Relaxed structures from a DFT study of InCp adsorbed on bare Cu(111)

They can include metastable forms and reference structures, such as a clean host or a free molecule. Learned potentials proposed many of the starting structures, and made any amorphous part.

A slab (C5Cu64H5In), relaxed in r2SCAN+rVV10 with the first 32 atoms held:
75
Lattice="10.07 0 0 -5.035 8.7209 0 0 0 27" pbc="T T F"
Cu 0 1.454 5
Cu 2.518 1.454 5
Cu 5.035 1.454 5
Cu 7.553 1.454 5
Cu -1.259 3.634 5
Cu 1.259 3.634 5
Cu 3.776 3.634 5
Cu 6.294 3.634 5
Cu -2.518 5.814 5
Cu 0 5.814 5
Cu 2.518 5.814 5
Cu 5.035 5.814 5
Cu -3.776 7.994 5
Cu -1.259 7.994 5
Cu 1.259 7.994 5
Cu 3.776 7.994 5
Cu 1.259 0.727 7.056
Cu 3.776 0.727 7.056
Cu 6.294 0.727 7.056
Cu 8.811 0.727 7.056
Cu 0 2.907 7.056
Cu 2.518 2.907 7.056
Cu 5.035 2.907 7.056
Cu 7.553 2.907 7.056
Cu -1.259 5.087 7.056
Cu 1.259 5.087 7.056
Cu 3.776 5.087 7.056
Cu 6.294 5.087 7.056
Cu -2.518 7.267 7.056
Cu 0 7.267 7.056
Cu 2.518 7.267 7.056
Cu 5.035 7.267 7.056
Cu 2.486 0.02 9.09
Cu 4.994 0.02 9.106
Cu 7.515 0.022 9.1
Cu 10.034 0.021 9.097
Cu 1.224 2.199 9.104
Cu 3.74 2.201 9.106
Cu 6.256 2.2 9.097
Cu 8.773 2.2 9.099
Cu -0.038 4.382 9.107
Cu 2.481 4.381 9.105
Cu 4.999 4.381 9.106
Cu 7.515 4.381 9.097
Cu -1.295 6.564 9.089
Cu 1.222 6.562 9.107
Cu 3.743 6.562 9.105
Cu 6.259 6.561 9.088
Cu -0.05 1.485 11.135
Cu 2.474 1.486 11.145
Cu 4.994 1.485 11.141
Cu 7.506 1.48 11.137
Cu -1.302 3.652 11.136
Cu 1.216 3.66 11.139
Cu 3.731 3.662 11.142
Cu 6.246 3.651 11.138
Cu -2.562 5.81 11.111
Cu -0.039 5.837 11.148
Cu 2.475 5.839 11.14
Cu 4.989 5.838 11.146
Cu -3.842 8.035 11.114
Cu -1.285 8.034 11.14
Cu 1.219 8.021 11.14
Cu 3.725 8.023 11.134
In -2.584 7.26 13.28
H 5.51 4.935 14.637
H 4.551 7.433 14.785
C 6.057 5.804 14.972
C 5.552 7.123 15.047
H -1.991 4.974 15.414
C -2.654 5.824 15.362
C -3.475 7.975 15.486
H 1.485 0.316 15.667
C -2.308 7.171 15.684
H -1.36 7.512 16.072

A slab (C5Cu64H5In), relaxed in r2SCAN+rVV10 with the first 32 atoms held:
75
Lattice="10.07 0 0 -5.035 8.7209 0 0 0 27" pbc="T T F"
Cu 0 1.454 5
Cu 2.518 1.454 5
Cu 5.035 1.454 5
Cu 7.553 1.454 5
Cu -1.259 3.634 5
Cu 1.259 3.634 5
Cu 3.776 3.634 5
Cu 6.294 3.634 5
Cu -2.518 5.814 5
Cu 0 5.814 5
Cu 2.518 5.814 5
Cu 5.035 5.814 5
Cu -3.776 7.994 5
Cu -1.259 7.994 5
Cu 1.259 7.994 5
Cu 3.776 7.994 5
Cu 1.259 0.727 7.056
Cu 3.776 0.727 7.056
Cu 6.294 0.727 7.056
Cu 8.811 0.727 7.056
Cu 0 2.907 7.056
Cu 2.518 2.907 7.056
Cu 5.035 2.907 7.056
Cu 7.553 2.907 7.056
Cu -1.259 5.087 7.056
Cu 1.259 5.087 7.056
Cu 3.776 5.087 7.056
Cu 6.294 5.087 7.056
Cu -2.518 7.267 7.056
Cu 0 7.267 7.056
Cu 2.518 7.267 7.056
Cu 5.035 7.267 7.056
Cu 2.482 0.02 9.103
Cu 5.001 0.024 9.102
Cu 7.512 0.02 9.099
Cu 10.034 0.021 9.102
Cu 1.225 2.203 9.1
Cu 3.745 2.203 9.104
Cu 6.256 2.202 9.072
Cu 8.774 2.206 9.099
Cu -0.036 4.383 9.102
Cu 2.482 4.381 9.104
Cu 5 4.377 9.104
Cu 7.515 4.378 9.103
Cu -1.295 6.562 9.101
Cu 1.221 6.561 9.102
Cu 3.74 6.559 9.1
Cu 6.259 6.561 9.104
Cu -0.037 1.478 11.133
Cu 2.466 1.478 11.14
Cu 4.969 1.463 11.127
Cu 7.53 1.467 11.112
Cu -1.299 3.664 11.143
Cu 1.213 3.661 11.137
Cu 3.727 3.663 11.149
Cu 6.253 3.687 11.128
Cu -2.559 5.848 11.141
Cu -0.045 5.84 11.14
Cu 2.471 5.841 11.136
Cu 4.988 5.846 11.14
Cu -3.821 8.021 11.14
Cu -1.309 8.014 11.141
Cu 1.213 8.015 11.143
Cu 3.737 8.014 11.134
In 6.216 2.227 13.284
H 9.186 1.329 14.537
H 2.229 8.197 14.77
C 8.186 1.498 14.909
C 7.171 0.52 15.029
C 7.654 2.745 15.312
H -1.888 3.687 15.334
C 5.998 1.153 15.508
H 5.057 0.673 15.73
C 6.293 2.543 15.685
H 5.626 3.287 16.094

A slab (C5Cu64H5In), relaxed in r2SCAN+rVV10 with the first 32 atoms held:
75
Lattice="10.07 0 0 -5.035 8.7209 0 0 0 27" pbc="T T F"
Cu 0 1.454 5
Cu 2.518 1.454 5
Cu 5.035 1.454 5
Cu 7.553 1.454 5
Cu -1.259 3.634 5
Cu 1.259 3.634 5
Cu 3.776 3.634 5
Cu 6.294 3.634 5
Cu -2.518 5.814 5
Cu 0 5.814 5
Cu 2.518 5.814 5
Cu 5.035 5.814 5
Cu -3.776 7.994 5
Cu -1.259 7.994 5
Cu 1.259 7.994 5
Cu 3.776 7.994 5
Cu 1.259 0.727 7.056
Cu 3.776 0.727 7.056
Cu 6.294 0.727 7.056
Cu 8.811 0.727 7.056
Cu 0 2.907 7.056
Cu 2.518 2.907 7.056
Cu 5.035 2.907 7.056
Cu 7.553 2.907 7.056
Cu -1.259 5.087 7.056
Cu 1.259 5.087 7.056
Cu 3.776 5.087 7.056
Cu 6.294 5.087 7.056
Cu -2.518 7.267 7.056
Cu 0 7.267 7.056
Cu 2.518 7.267 7.056
Cu 5.035 7.267 7.056
Cu 2.485 0.018 9.104
Cu 4.997 0.02 9.089
Cu 7.517 0.023 9.095
Cu 10.036 0.022 9.099
Cu 1.223 2.2 9.1
Cu 3.741 2.199 9.104
Cu 6.258 2.201 9.105
Cu 8.776 2.202 9.097
Cu -0.038 4.384 9.102
Cu 2.48 4.382 9.107
Cu 4.999 4.381 9.105
Cu 7.517 4.382 9.106
Cu -1.293 6.561 9.091
Cu 1.221 6.561 9.087
Cu 3.739 6.562 9.107
Cu 6.26 6.561 9.104
Cu -0.045 1.479 11.136
Cu 2.47 1.483 11.138
Cu 4.991 1.484 11.143
Cu 7.514 1.486 11.135
Cu -1.307 3.651 11.14
Cu 1.216 3.653 11.139
Cu 3.732 3.66 11.14
Cu 6.246 3.659 11.142
Cu -2.568 5.835 11.146
Cu -0.047 5.811 11.125
Cu 2.475 5.839 11.148
Cu 4.99 5.838 11.139
Cu -3.826 8.021 11.138
Cu -1.319 8.03 11.137
Cu 1.238 8.038 11.104
Cu 3.739 8.023 11.134
In -0.004 7.269 13.281
H 7.371 0.548 14.586
H 2.953 6.663 14.685
C 1.687 8.478 14.932
C 2.012 7.103 14.983
C 0.351 8.636 15.367
H 4.847 0.848 15.451
C 0.881 6.394 15.45
H 0.816 5.329 15.617
C -0.163 7.343 15.69
H -1.133 7.129 16.112

A slab (C5Cu64H5In), relaxed in r2SCAN+rVV10 with the first 32 atoms held:
75
Lattice="10.07 0 0 -5.035 8.7209 0 0 0 27" pbc="T T F"
Cu 0 1.454 5
Cu 2.518 1.454 5
Cu 5.035 1.454 5
Cu 7.553 1.454 5
Cu -1.259 3.634 5
Cu 1.259 3.634 5
Cu 3.776 3.634 5
Cu 6.294 3.634 5
Cu -2.518 5.814 5
Cu 0 5.814 5
Cu 2.518 5.814 5
Cu 5.035 5.814 5
Cu -3.776 7.994 5
Cu -1.259 7.994 5
Cu 1.259 7.994 5
Cu 3.776 7.994 5
Cu 1.259 0.727 7.056
Cu 3.776 0.727 7.056
Cu 6.294 0.727 7.056
Cu 8.811 0.727 7.056
Cu 0 2.907 7.056
Cu 2.518 2.907 7.056
Cu 5.035 2.907 7.056
Cu 7.553 2.907 7.056
Cu -1.259 5.087 7.056
Cu 1.259 5.087 7.056
Cu 3.776 5.087 7.056
Cu 6.294 5.087 7.056
Cu -2.518 7.267 7.056
Cu 0 7.267 7.056
Cu 2.518 7.267 7.056
Cu 5.035 7.267 7.056
Cu 2.479 0.021 9.098
Cu 5 0.019 9.104
Cu 7.517 0.021 9.106
Cu 10.033 0.021 9.098
Cu 1.221 2.203 9.1
Cu 3.739 2.203 9.107
Cu 6.258 2.202 9.104
Cu 8.776 2.201 9.106
Cu -0.033 4.38 9.089
Cu 2.481 4.384 9.089
Cu 4.997 4.383 9.107
Cu 7.519 4.382 9.104
Cu -1.295 6.562 9.096
Cu 1.227 6.561 9.089
Cu 3.736 6.561 9.105
Cu 6.256 6.564 9.099
Cu -0.047 1.472 11.14
Cu 2.474 1.473 11.138
Cu 4.992 1.48 11.139
Cu 7.507 1.482 11.142
Cu 1.213 3.631 11.12
Cu -1.306 3.658 11.144
Cu 3.738 3.657 11.149
Cu 6.251 3.659 11.139
Cu -2.569 5.843 11.133
Cu 4.996 5.842 11.139
Cu -0.064 5.854 11.111
Cu 2.494 5.856 11.135
Cu -3.822 8.021 11.137
Cu -1.308 8.026 11.133
Cu 1.215 8.027 11.144
Cu 3.736 8.028 11.141
In 1.23 5.088 13.282
H -1.718 4.161 14.564
H -1.243 6.794 14.686
C -0.809 4.623 14.921
C -0.558 6.014 14.982
H 0.471 2.87 15.43
C 0.349 3.941 15.357
C 0.761 6.207 15.458
H 1.244 7.156 15.64
C 1.336 4.918 15.692
H 2.309 4.723 16.117

A slab (C5Cu64H5In), relaxed in rev-vdW-DF2 with the first 32 atoms held:
75
Lattice="10.204 0 0 -5.102 8.8369 0 0 0 27.3591" pbc="T T F"
Cu 0 1.473 5.066
Cu 2.551 1.473 5.066
Cu 5.102 1.473 5.066
Cu 7.653 1.473 5.066
Cu -1.276 3.682 5.066
Cu 1.276 3.682 5.066
Cu 3.826 3.682 5.066
Cu 6.378 3.682 5.066
Cu -2.551 5.891 5.066
Cu 0 5.891 5.066
Cu 2.551 5.891 5.066
Cu 5.102 5.891 5.066
Cu -3.826 8.1 5.066
Cu -1.276 8.1 5.066
Cu 1.276 8.1 5.066
Cu 3.826 8.1 5.066
Cu 1.276 0.737 7.15
Cu 3.826 0.737 7.15
Cu 6.378 0.737 7.15
Cu 8.928 0.737 7.15
Cu 0 2.946 7.15
Cu 2.551 2.946 7.15
Cu 5.102 2.946 7.15
Cu 7.653 2.946 7.15
Cu -1.276 5.155 7.15
Cu 1.276 5.155 7.15
Cu 3.826 5.155 7.15
Cu 6.378 5.155 7.15
Cu -2.551 7.364 7.15
Cu 0 7.364 7.15
Cu 2.552 7.364 7.15
Cu 5.102 7.364 7.15
Cu 2.515 0.018 9.216
Cu 5.069 0.018 9.221
Cu 7.62 0.02 9.223
Cu 10.169 0.018 9.215
Cu 1.24 2.228 9.214
Cu 3.792 2.229 9.223
Cu 6.344 2.228 9.222
Cu 8.895 2.228 9.224
Cu -0.032 4.437 9.208
Cu 2.518 4.441 9.209
Cu 5.068 4.439 9.223
Cu 7.621 4.438 9.223
Cu -1.309 6.647 9.215
Cu 1.246 6.646 9.21
Cu 3.787 6.646 9.225
Cu 6.341 6.648 9.217
Cu -0.043 1.486 11.282
Cu 2.513 1.488 11.283
Cu 5.064 1.497 11.287
Cu 7.612 1.499 11.289
Cu -1.316 3.704 11.292
Cu 1.236 3.675 11.254
Cu 3.794 3.701 11.291
Cu 6.339 3.704 11.287
Cu -2.599 5.918 11.281
Cu -0.062 5.93 11.261
Cu 2.528 5.927 11.288
Cu 5.066 5.915 11.288
Cu -3.869 8.124 11.285
Cu -1.321 8.129 11.283
Cu 1.236 8.133 11.289
Cu 3.789 8.129 11.289
In 1.197 5.144 13.479
H -1.767 3.378 14.326
H 0.53 2.049 14.774
C -0.883 3.783 14.815
C 0.326 3.082 15.049
C -0.737 5.107 15.29
H -1.489 5.891 15.251
C 1.24 3.966 15.678
C 0.579 5.241 15.83
H 2.235 3.719 16.041
H 0.974 6.106 16.359

A slab (C5Cu64H5In), relaxed in vdW-DF2 with the first 32 atoms held:
75
Lattice="10.6168 0 0 -5.3084 9.1944 0 0 0 28.4661" pbc="T T F"
Cu 0 1.533 5.271
Cu 2.655 1.533 5.271
Cu 5.308 1.533 5.271
Cu 7.963 1.533 5.271
Cu -1.327 3.831 5.271
Cu 1.327 3.831 5.271
Cu 3.981 3.831 5.271
Cu 6.636 3.831 5.271
Cu -2.655 6.13 5.271
Cu 0 6.13 5.271
Cu 2.655 6.13 5.271
Cu 5.308 6.13 5.271
Cu -3.981 8.428 5.271
Cu -1.327 8.428 5.271
Cu 1.327 8.428 5.271
Cu 3.981 8.428 5.271
Cu 1.327 0.766 7.439
Cu 3.981 0.766 7.439
Cu 6.636 0.766 7.439
Cu 9.289 0.766 7.439
Cu 0 3.065 7.439
Cu 2.655 3.065 7.439
Cu 5.308 3.065 7.439
Cu 7.963 3.065 7.439
Cu -1.327 5.363 7.439
Cu 1.327 5.363 7.439
Cu 3.981 5.363 7.439
Cu 6.636 5.363 7.439
Cu -2.655 7.662 7.439
Cu 0 7.662 7.439
Cu 2.655 7.662 7.439
Cu 5.308 7.662 7.439
Cu 2.626 0.012 9.581
Cu 5.28 0.015 9.586
Cu 7.935 0.017 9.587
Cu 10.589 0.016 9.585
Cu 1.302 2.317 9.593
Cu 3.95 2.315 9.59
Cu 6.609 2.313 9.588
Cu 9.261 2.312 9.589
Cu -0.023 4.613 9.591
Cu 2.626 4.612 9.578
Cu 5.279 4.615 9.589
Cu 7.937 4.613 9.586
Cu -1.357 6.913 9.582
Cu 1.301 6.909 9.589
Cu 3.954 6.909 9.588
Cu 6.608 6.913 9.585
Cu -0.034 1.542 11.749
Cu 2.626 1.532 11.735
Cu 5.286 1.541 11.745
Cu -1.364 3.846 11.749
Cu 1.271 3.828 11.737
Cu 3.981 3.832 11.733
Cu 6.619 3.843 11.741
Cu -2.683 6.147 11.741
Cu -0.043 6.155 11.734
Cu 2.628 6.179 11.731
Cu 5.288 6.151 11.736
Cu -4.009 8.443 11.741
Cu -1.358 8.443 11.744
Cu 1.295 8.453 11.745
Cu 3.954 8.457 11.74
Cu 7.933 1.549 11.752
In 2.585 4.607 14.165
H 5.752 6.544 14.679
C 4.942 6.133 15.264
H 3.499 7.835 15.365
C 3.752 6.819 15.628
H 5.659 4.067 15.711
C 4.895 4.824 15.806
C 2.955 5.94 16.408
C 3.669 4.686 16.521
H 2.027 6.184 16.903
H 3.374 3.845 17.13

The free adsorbate (C5H5In), relaxed in rev-vdW-DF2:
11
C5H5In
In -0.092 -1.007 1.894
C 1.077 0.571 0.125
C -0.196 1.151 0.371
C -1.186 0.272 -0.144
C -0.525 -0.851 -0.708
C 0.874 -0.667 -0.542
H 2.039 1.009 0.38
H -0.38 2.112 0.847
H -2.26 0.443 -0.132
H -1.004 -1.692 -1.204
H 1.653 -1.342 -0.888

The free adsorbate (C5H5In), relaxed in vdW-DF2:
11
C5H5In
In -0.097 -1.056 1.979
C 1.08 0.575 0.122
C -0.196 1.157 0.368
C -1.189 0.276 -0.148
C -0.526 -0.852 -0.714
C 0.877 -0.666 -0.547
H 2.036 1.014 0.365
H -0.378 2.115 0.831
H -2.255 0.448 -0.144
H -1.002 -1.682 -1.214
H 1.651 -1.331 -0.898
